Relaxed point defects in Sb4Te3Se3 (Cm)

Each is one defect in a periodic cell, named by the atoms that it adds and removes. Nearby atoms may have rearranged, and its site needn't be the most stable one. Unless it was free, the lattice is the bulk crystal's, which may come from another functional.

One interstitial Te atom (Sb20Se15Te16, charge +4), relaxed in HSE06:
51
Lattice="-0.8616 -8.3175 7.1474 -10.1247 6.2381 0.0171 -9.2631 -6.2381 -7.1303" pbc="T T T"
Se -17.719 -2.053 -5.79
Te -11.367 -6.139 -5.016
Te -11.36 -2.076 -5.018
Sb -15.959 -4.216 -4.423
Sb -16.031 0.214 -4.423
Sb -9.745 -4.129 -3.73
Sb -9.891 -8.233 -3.583
Sb -9.832 -0.092 -3.618
Te -14.378 -6.227 -2.961
Te -14.549 -2.022 -3.026
Te -14.421 2.154 -2.995
Se -18.227 -4.082 -2.154
Se -7.99 -6.128 -2.139
Se -7.948 -2.056 -2.107
Te -11.584 -4.127 -1.384
Te -11.736 -8.241 -1.347
Te -11.69 0.128 -1.305
Te -11.621 4.148 -1.346
Sb -6.751 -8.283 -0.884
Sb -16.597 -6.399 -0.817
Sb -6.479 -4.115 -0.802
Sb -6.334 -0.049 -0.684
Te -13.408 -2.01 -0.237
Sb -10.131 -10.312 -0.044
Sb -20.19 -8.247 -0.017
Sb -10.006 -6.216 0.073
Sb -9.789 -2.073 0.089
Sb -9.935 2.245 0.145
Se -15.162 -4.112 0.525
Se -15.192 -8.264 0.599
Se -5.112 -6.181 0.616
Se -4.985 -1.992 0.585
Se -5.004 2.092 0.618
Se -8.429 -12.447 1.318
Se -8.418 -4.142 1.347
Se -8.51 -8.281 1.368
Se -8.365 -0.006 1.404
Te -12.114 -6.232 2.195
Te -2.07 -4.06 2.156
Te -12.011 -2.057 2.281
Sb -6.584 -10.256 2.758
Sb -6.592 -2.036 2.765
Sb -6.631 -6.181 2.872
Sb -10.641 0.188 3.621
Sb -10.48 -4.35 3.7
Te -5.081 -8.268 4.214
Te -5.084 -4.141 4.203
Se -8.918 -6.161 5.034
Se -8.831 -2.02 5.059
Te -2.459 -6.174 5.747
Sb -7.269 -4.164 6.442

One interstitial Te atom (Sb20Se15Te16, charge -1, atomic moments summing to 0.7 μB), relaxed in HSE06:
51
Lattice="-0.8616 -8.3175 7.1474 -10.1247 6.2381 0.0171 -9.2631 -6.2381 -7.1303" pbc="T T T"
Se -17.686 -2.031 -5.719
Sb -15.988 -4.108 -4.362
Sb -15.958 0.014 -4.265
Sb -12.114 -4.169 -4.223
Sb -9.906 -7.655 -3.621
Sb -9.582 0.013 -3.427
Te -9.572 -4.724 -3.263
Te -14.4 -6.236 -2.981
Te -14.397 -2.064 -2.903
Te -14.351 2.008 -2.812
Se -17.951 -4.018 -1.974
Se -7.933 -2.043 -1.985
Se -7.632 -6.551 -1.812
Te -11.652 -8.178 -1.371
Te -11.611 4.126 -1.39
Te -11.619 -0.031 -1.279
Te -11.846 -4.124 -0.873
Sb -6.509 -0.202 -0.755
Sb -6.327 -4.366 -0.564
Sb -16.418 -2.201 -0.595
Sb -16.576 -6.151 -0.533
Sb -9.977 -10.258 0.012
Sb -10.046 -2.079 0.125
Sb -10.026 2.083 0.141
Sb -10.028 -6.206 0.206
Se -5.119 -2.197 0.645
Se -15.225 -8.322 0.696
Se -5.018 2.233 0.683
Se -4.859 -6.156 0.791
Se -15.015 -4.476 0.904
Se -8.368 -12.423 1.351
Se -8.407 0.003 1.445
Se -8.371 -8.357 1.473
Se -8.368 -4.237 1.476
Te -2.535 -0.465 1.563
Te -12.233 -9.859 1.909
Te -1.937 -4.069 2.239
Te -12.016 -6.258 2.328
Te -12.093 -2.044 2.288
Sb -6.598 -10.469 2.889
Sb -6.591 -6.219 2.902
Sb -6.675 -2.066 2.859
Sb -10.637 0.074 3.622
Sb -10.459 -4.154 3.668
Te -5.08 -8.366 4.265
Te -5.102 -4.111 4.287
Se -8.816 -6.264 5.045
Se -8.929 -2.054 5.076
Te -2.434 -6.15 5.775
Sb -7.292 -4.091 6.55
Sb -10.961 -2.05 7.077

One interstitial Te atom (Sb20Se15Te16, charge +3, atomic moments summing to 0.7 μB), relaxed in HSE06:
51
Lattice="-0.8616 -8.3175 7.1474 -10.1247 6.2381 0.0171 -9.2631 -6.2381 -7.1303" pbc="T T T"
Se -17.745 -2.067 -5.769
Te -11.319 -6.162 -5.038
Te -11.323 -2.101 -4.994
Sb -15.941 -4.22 -4.429
Sb -15.997 0.184 -4.399
Sb -9.712 -4.157 -3.702
Sb -9.841 -8.244 -3.581
Sb -9.811 -0.097 -3.59
Te -14.351 -6.229 -2.995
Te -14.497 -2.048 -3.045
Te -14.417 2.136 -2.962
Se -7.97 -6.187 -2.121
Se -18.184 -4.065 -2.131
Se -8.044 -1.969 -2.148
Te -11.505 -4.195 -1.454
Te -11.637 4.15 -1.357
Te -11.718 -8.269 -1.344
Te -11.756 0.128 -1.319
Sb -6.713 -8.284 -0.858
Sb -16.582 -6.395 -0.794
Sb -6.473 -4.084 -0.734
Sb -6.363 -0.024 -0.713
Te -13.441 -2.01 -0.211
Sb -10.099 -10.325 -0.016
Sb -20.174 -8.261 -0.018
Sb -10.025 -6.23 0.039
Sb -9.831 -2.071 0.025
Sb -9.961 2.234 0.138
Se -15.174 -8.28 0.606
Se -15.127 -4.198 0.588
Se -5.008 -1.98 0.562
Se -5.005 2.081 0.593
Se -5.175 -5.959 0.682
Se -8.366 -12.483 1.267
Se -8.457 -4.1 1.332
Se -8.472 -8.316 1.387
Se -8.376 -0.003 1.397
Te -12.135 -6.215 2.169
Te -2.075 -4.056 2.184
Te -12.035 -2.045 2.283
Sb -6.584 -10.282 2.742
Sb -6.694 -6.129 2.849
Sb -6.621 -2.016 2.785
Sb -10.651 0.179 3.615
Sb -10.509 -4.348 3.67
Te -5.118 -8.238 4.169
Te -5.122 -4.13 4.238
Se -8.795 -2.029 5.021
Se -8.958 -6.145 5.07
Te -2.446 -6.172 5.763
Sb -7.277 -4.155 6.431

One interstitial Sb atom (Sb21Se15Te15, charge +1), relaxed in r2SCAN+rVV10:
51
Lattice="-0.8616 -8.3175 7.1474 -10.1247 6.2381 0.0171 -9.2631 -6.2381 -7.1303" pbc="T T T"
Sb -19.361 0.003 -7.095
Se -17.683 -2.066 -5.719
Te -11.347 -6.208 -4.967
Te -11.397 -2.019 -5.027
Sb -16.02 0.032 -4.379
Sb -15.986 -4.126 -4.322
Sb -9.792 -4.082 -3.596
Sb -9.736 -8.205 -3.507
Te -14.479 2.204 -3.065
Te -14.398 -6.227 -2.901
Te -14.405 -2.035 -2.927
Se -8.174 -1.869 -2.283
Se -8.008 -6.127 -2.144
Se -18.121 -4.14 -2.111
Te -11.78 -8.278 -1.379
Te -11.792 -4.08 -1.373
Te -11.676 0.012 -1.397
Te -11.721 4.153 -1.313
Sb -6.637 -4.006 -0.865
Sb -6.448 -8.408 -0.783
Sb -16.513 -6.267 -0.699
Sb -6.417 0.094 -0.699
Sb -10.162 -10.396 -0.033
Sb -10.181 -6.166 0.005
Sb -4.003 -4.75 -0.028
Sb -10.086 -2.096 0.031
Sb -10.028 2.087 0.06
Se -15.094 -8.291 0.648
Se -15.213 -4.163 0.596
Se -4.978 2.083 0.633
Se -5.041 -1.917 0.65
Se -4.749 -7.037 0.997
Se -8.484 -8.269 1.333
Se -8.488 -12.458 1.387
Se -8.464 -4.171 1.377
Se -8.436 -0.011 1.473
Te -12.283 -6.136 2.117
Te -1.943 -4.167 2.271
Te -12.08 -2.083 2.254
Sb -6.9 -10.297 2.705
Sb -6.717 -2.045 2.83
Sb -6.728 -6.237 2.856
Sb -10.609 -8.302 3.468
Sb -10.619 -4.213 3.579
Sb -10.465 -0.078 3.671
Te -5.086 -4.172 4.195
Te -5.225 -8.345 4.278
Se -8.793 -6.188 4.995
Se -8.861 -2.109 5.044
Te -2.487 -6.268 5.759
Sb -7.208 -4.159 6.432

One interstitial Sb atom (Sb21Se15Te15, charge -1), loosely relaxed in r2SCAN+rVV10:
51
Lattice="-0.8616 -8.3175 7.1474 -10.1247 6.2381 0.0171 -9.2631 -6.2381 -7.1303" pbc="T T T"
Sb -9.354 -6.177 -7.104
Se -17.767 -2.023 -5.759
Te -11.451 -6.16 -4.985
Te -11.274 -2.026 -4.813
Sb -16.148 -4.105 -4.375
Sb -15.977 0.156 -4.286
Sb -9.791 -8.277 -3.59
Sb -9.754 -4.168 -3.535
Sb -9.679 0.035 -3.443
Te -14.491 -6.163 -2.949
Te -14.471 -2.054 -2.926
Te -14.531 2.182 -2.777
Se -18.298 -3.996 -2.209
Se -8.083 -6.183 -2.071
Se -8.119 -2.17 -2.139
Te -11.782 -8.229 -1.385
Te -11.85 -4.151 -1.336
Te -11.822 0.042 -1.333
Te -11.799 4.204 -1.341
Sb -6.449 -8.277 -0.761
Sb -16.588 -6.125 -0.774
Sb -6.479 -4.157 -0.663
Sb -6.489 -0.139 -0.718
Sb -10.142 -6.202 -0.009
Sb -10.241 -2.069 0.039
Sb -10.164 2.136 0.043
Sb -10.181 -10.348 0.052
Se -14.429 -9.871 0.414
Se -5.222 1.842 0.531
Se -5.04 -6.247 0.612
Se -15.206 -4.028 0.649
Se -5.068 -2.069 0.645
Sb -14.701 -7.427 0.969
Se -8.541 -12.429 1.422
Se -8.532 -8.31 1.407
Se -8.569 0.001 1.431
Se -8.541 -4.096 1.474
Te -2.141 -4.103 2.16
Te -12.257 -2.047 2.235
Te -12.11 -6.122 2.338
Sb -6.803 -6.224 2.73
Sb -6.867 -10.328 2.786
Sb -6.853 -2.032 2.809
Sb -10.542 -4.079 3.648
Sb -10.671 0.052 3.619
Te -5.253 -4.187 4.075
Te -5.24 -8.299 4.225
Se -8.964 -6.26 4.997
Se -8.877 -1.951 5.06
Te -2.592 -6.173 5.792
Sb -7.353 -4.321 6.297

One interstitial Sb atom (Sb21Se15Te15, atomic moments summing to 0.6 μB), relaxed in r2SCAN+rVV10:
51
Lattice="-0.8616 -8.3175 7.1474 -10.1247 6.2381 0.0171 -9.2631 -6.2381 -7.1303" pbc="T T T"
Sb -9.341 -6.181 -7.097
Se -17.751 -2.014 -5.746
Te -11.44 -6.179 -4.981
Te -11.271 -2.073 -4.816
Sb -16.135 -4.112 -4.383
Sb -16.005 0.152 -4.201
Sb -9.803 -8.287 -3.609
Sb -9.74 -4.184 -3.532
Sb -9.703 0.012 -3.454
Te -14.484 -6.17 -2.953
Te -14.475 -2.041 -2.909
Te -14.535 2.197 -2.733
Se -18.262 -4.029 -2.194
Se -8.12 -2.14 -2.156
Se -8.066 -6.188 -2.069
Te -11.772 -8.244 -1.399
Te -11.823 -4.146 -1.34
Te -11.816 0.042 -1.331
Te -11.791 4.197 -1.349
Sb -16.595 -6.102 -0.799
Sb -6.449 -8.269 -0.744
Sb -6.487 -0.109 -0.727
Sb -6.479 -4.133 -0.635
Sb -10.139 -6.208 -0.023
Sb -10.217 -2.062 0.036
Sb -10.154 2.132 0.039
Sb -10.17 -10.362 0.051
Se -14.417 -9.827 0.453
Se -5.196 1.873 0.522
Se -5.05 -6.227 0.617
Se -15.206 -4.03 0.624
Se -5.061 -2.051 0.636
Sb -14.766 -7.408 1.044
Se -8.534 -12.441 1.399
Se -8.523 -8.319 1.411
Se -8.549 0.015 1.431
Se -8.545 -4.096 1.481
Te -2.144 -4.11 2.151
Te -12.26 -2.053 2.216
Te -12.172 -6.162 2.265
Sb -6.809 -6.219 2.74
Sb -6.864 -10.324 2.785
Sb -6.838 -2.033 2.8
Sb -10.578 -4.073 3.639
Sb -10.686 0.049 3.605
Te -5.25 -4.188 4.091
Te -5.242 -8.3 4.207
Se -8.976 -6.247 4.984
Se -8.895 -1.979 5.039
Te -2.591 -6.187 5.792
Sb -7.364 -4.314 6.301

One interstitial Sb atom (Sb21Se15Te15, charge +3), relaxed in HSE06:
51
Lattice="-0.8616 -8.3175 7.1474 -10.1247 6.2381 0.0171 -9.2631 -6.2381 -7.1303" pbc="T T T"
Sb -19.231 0.094 -6.998
Se -17.649 -2.128 -5.706
Te -11.346 -6.201 -4.964
Te -11.369 -2.03 -5.003
Sb -15.97 -0.059 -4.394
Sb -15.886 -4.151 -4.332
Sb -9.89 -4.129 -3.574
Sb -9.788 -8.201 -3.506
Te -14.526 2.105 -3.04
Te -14.371 -6.264 -2.905
Te -14.392 -2.1 -2.934
Se -8.104 -6.188 -2.151
Se -18.108 -4.142 -2.067
Se -8.026 -2.017 -2.119
Te -11.616 -0.01 -1.368
Te -11.726 -8.294 -1.349
Te -11.746 -4.128 -1.338
Te -11.659 4.24 -1.298
Sb -6.793 -4.158 -0.856
Sb -6.489 -8.504 -0.798
Sb -6.494 0.032 -0.776
Sb -16.554 -6.295 -0.669
Sb -3.411 -4.131 -0.181
Sb -10.068 -10.369 0
Sb -10.132 -6.193 -0.012
Sb -10.043 -2.082 0.069
Sb -9.853 2.057 0.102
Se -15.146 -8.343 0.648
Se -5.043 -6.262 0.569
Se -15.204 -4.138 0.619
Se -5.004 2.118 0.61
Se -5.105 -2.05 0.654
Se -8.452 -8.317 1.34
Se -8.452 -12.488 1.373
Se -8.498 -4.161 1.367
Se -8.422 -0.035 1.378
Te -12.229 -6.255 2.144
Te -12.138 -2.101 2.214
Te -1.902 -4.186 2.311
Sb -6.776 -10.254 2.727
Sb -6.615 -6.155 2.784
Sb -6.659 -2.069 2.894
Sb -10.643 -8.319 3.464
Sb -10.713 -4.252 3.56
Sb -10.492 -0.203 3.713
Te -5.171 -8.294 4.16
Te -5.102 -4.163 4.24
Se -8.824 -6.255 5.063
Se -8.91 -2.053 5.058
Te -2.372 -6.283 5.799
Sb -7.226 -4.248 6.483

One interstitial Sb atom (Sb21Se15Te15, charge +2, atomic moments summing to 0.6 μB), relaxed in HSE06:
51
Lattice="-0.8616 -8.3175 7.1474 -10.1247 6.2381 0.0171 -9.2631 -6.2381 -7.1303" pbc="T T T"
Se -17.697 -2.105 -5.749
Te -11.346 -6.194 -4.958
Te -11.363 -2.02 -5.003
Sb -15.977 0.022 -4.399
Sb -15.949 -4.12 -4.333
Sb -9.848 -4.124 -3.599
Sb -9.784 -8.191 -3.517
Te -14.458 2.145 -3.124
Te -14.42 -6.224 -2.904
Te -14.42 -2.072 -2.946
Se -8.046 -6.122 -2.146
Se -18.149 -4.118 -2.087
Se -8.05 -1.974 -2.14
Te -11.722 -8.281 -1.365
Te -11.735 -4.122 -1.354
Te -11.658 -0.005 -1.385
Te -11.689 4.144 -1.311
Sb -6.726 -4.013 -0.852
Sb -6.486 -8.451 -0.803
Sb -16.587 -6.28 -0.695
Sb -6.473 0.064 -0.688
Sb -3.856 -4.628 -0.096
Sb -10.108 -10.383 -0.016
Sb -10.101 -6.177 -0.009
Sb -20.188 -8.281 0.066
Sb -10.092 -2.077 0.068
Sb -9.988 2.103 0.078
Se -15.17 -8.301 0.621
Se -15.252 -4.143 0.598
Se -5.041 2.135 0.625
Se -5.101 -1.901 0.655
Se -4.768 -6.832 0.943
Se -8.461 -8.303 1.349
Se -8.431 -4.156 1.334
Se -8.477 -12.488 1.369
Se -8.452 -0.028 1.428
Te -12.168 -6.212 2.154
Te -1.962 -4.153 2.242
Te -12.117 -2.104 2.247
Sb -6.832 -10.29 2.705
Sb -6.697 -2.011 2.83
Sb -6.656 -6.211 2.881
Sb -10.619 -8.31 3.457
Sb -10.643 -4.214 3.616
Sb -10.545 -0.118 3.665
Te -5.227 -8.343 4.245
Te -5.114 -4.149 4.206
Se -8.861 -6.198 5.019
Se -8.934 -2.053 5.05
Te -2.442 -6.259 5.768
Sb -7.278 -4.194 6.441

One interstitial Sb atom (Sb21Se15Te15, charge +1), relaxed in HSE06:
51
Lattice="-0.8616 -8.3175 7.1474 -10.1247 6.2381 0.0171 -9.2631 -6.2381 -7.1303" pbc="T T T"
Se -17.669 -2.084 -5.757
Te -11.317 -6.195 -4.952
Te -11.356 -2.019 -5.008
Sb -15.972 0.03 -4.389
Sb -15.96 -4.123 -4.331
Sb -9.805 -4.106 -3.585
Sb -9.774 -8.226 -3.503
Te -14.45 2.168 -3.085
Te -14.416 -6.231 -2.908
Te -14.427 -2.064 -2.942
Se -8.2 -1.835 -2.264
Se -8.007 -6.114 -2.121
Se -18.144 -4.12 -2.087
Te -11.723 -8.28 -1.363
Te -11.728 -4.095 -1.363
Te -11.656 0.018 -1.389
Te -11.682 4.153 -1.321
Sb -6.693 -4.038 -0.879
Sb -6.5 -8.459 -0.765
Sb -16.571 -6.307 -0.691
Sb -6.465 0.073 -0.684
Sb -4.072 -4.744 -0.057
Sb -10.119 -10.384 -0.022
Sb -20.187 -8.295 0.046
Sb -10.13 -6.14 0.027
Sb -10.064 -2.067 0.032
Sb -10.016 2.105 0.058
Se -15.153 -8.275 0.639
Se -15.272 -4.161 0.61
Se -5.043 2.1 0.624
Se -5.061 -1.884 0.654
Se -4.768 -7.014 0.996
Se -8.46 -8.304 1.344
Se -8.439 -4.17 1.331
Se -8.468 -12.478 1.374
Se -8.432 -0.023 1.446
Te -12.256 -6.113 2.112
Te -1.935 -4.144 2.25
Te -12.054 -2.065 2.258
Sb -6.864 -10.304 2.71
Sb -6.673 -2.027 2.806
Sb -6.667 -6.235 2.872
Sb -10.617 -8.328 3.501
Sb -10.652 -4.213 3.576
Sb -10.494 -0.075 3.668
Te -5.102 -4.167 4.183
Te -5.237 -8.354 4.277
Se -8.8 -6.169 5.017
Se -8.888 -2.074 5.053
Te -2.435 -6.259 5.756
Sb -7.292 -4.205 6.422

One interstitial Sb atom (Sb21Se15Te15, atomic moments summing to 0.6 μB), relaxed in HSE06:
51
Lattice="-0.8616 -8.3175 7.1474 -10.1247 6.2381 0.0171 -9.2631 -6.2381 -7.1303" pbc="T T T"
Sb -9.285 -6.17 -7.083
Se -17.72 -2.037 -5.772
Te -11.387 -6.187 -4.971
Te -11.248 -2.081 -4.844
Sb -16.11 -4.1 -4.383
Sb -15.951 0.181 -4.162
Sb -9.813 -8.294 -3.592
Sb -9.755 -4.167 -3.53
Sb -9.736 0.003 -3.445
Te -14.506 -6.182 -2.953
Te -14.485 -2.042 -2.92
Te -14.546 2.212 -2.714
Se -18.254 -4.014 -2.17
Se -8.159 -2.112 -2.158
Se -8.093 -6.17 -2.03
Te -11.725 -8.264 -1.403
Te -11.772 -4.145 -1.349
Te -11.759 0.038 -1.325
Te -11.731 4.192 -1.331
Sb -16.659 -6.128 -0.812
Sb -6.506 -8.294 -0.742
Sb -6.534 -0.112 -0.705
Sb -6.54 -4.153 -0.645
Sb -10.138 -6.201 -0.032
Sb -10.181 -2.053 0.036
Sb -10.11 2.144 0.03
Sb -10.124 -10.366 0.059
Se -14.469 -9.78 0.436
Se -5.241 1.879 0.521
Se -5.121 -6.194 0.601
Se -15.256 -4.016 0.628
Se -5.128 -2.035 0.633
Sb -14.804 -7.376 1.047
Se -8.536 -12.438 1.376
Se -8.51 -8.339 1.389
Se -8.53 -0.004 1.406
Se -8.552 -4.117 1.47
Te -2.08 -4.115 2.165
Te -12.207 -2.05 2.223
Te -12.184 -6.172 2.259
Sb -6.797 -6.201 2.728
Sb -6.835 -10.285 2.772
Sb -6.822 -2.033 2.797
Sb -10.603 -4.127 3.643
Sb -10.697 0.021 3.607
Te -5.273 -4.203 4.08
Te -5.262 -8.287 4.195
Se -9.022 -6.255 4.976
Se -8.883 -1.976 5.066
Te -2.513 -6.207 5.791
Sb -7.386 -4.339 6.316

One interstitial Sb atom (Sb21Se15Te15, charge -1), relaxed in HSE06:
51
Lattice="-0.8616 -8.3175 7.1474 -10.1247 6.2381 0.0171 -9.2631 -6.2381 -7.1303" pbc="T T T"
Sb -9.312 -6.161 -7.084
Se -17.742 -2.05 -5.78
Te -11.417 -6.16 -4.985
Te -11.253 -2.034 -4.841
Sb -16.112 -4.1 -4.371
Sb -15.929 0.193 -4.259
Sb -9.793 -8.301 -3.571
Sb -9.784 -4.162 -3.542
Sb -9.712 0.037 -3.435
Te -14.511 -6.187 -2.952
Te -14.482 -2.054 -2.937
Te -14.545 2.198 -2.756
Se -18.303 -3.964 -2.193
Se -8.152 -2.147 -2.128
Se -8.098 -6.162 -2.045
Te -11.745 -8.24 -1.385
Te -11.801 -4.154 -1.343
Te -11.77 0.037 -1.331
Te -11.735 4.199 -1.325
Sb -16.663 -6.171 -0.789
Sb -6.492 -8.301 -0.746
Sb -6.546 -4.178 -0.683
Sb -6.54 -0.142 -0.7
Sb -10.124 -6.191 -0.022
Sb -10.2 -2.059 0.036
Sb -10.119 2.151 0.042
Sb -10.142 -10.34 0.06
Se -14.488 -9.836 0.42
Se -5.261 1.853 0.531
Se -5.101 -6.22 0.599
Se -5.134 -2.05 0.638
Se -15.25 -4.003 0.664
Sb -14.746 -7.39 0.96
Se -8.536 -12.428 1.403
Se -8.513 -8.324 1.385
Se -8.549 -0.02 1.411
Se -8.544 -4.121 1.454
Te -2.088 -4.107 2.172
Te -12.207 -2.049 2.246
Te -12.112 -6.128 2.323
Sb -6.78 -6.206 2.718
Sb -6.829 -10.295 2.772
Sb -6.828 -2.033 2.795
Sb -10.686 0.026 3.619
Sb -10.554 -4.13 3.651
Te -5.271 -4.197 4.068
Te -5.263 -8.288 4.22
Se -9.015 -6.276 4.989
Se -8.867 -1.946 5.09
Te -2.522 -6.187 5.792
Sb -7.371 -4.354 6.319
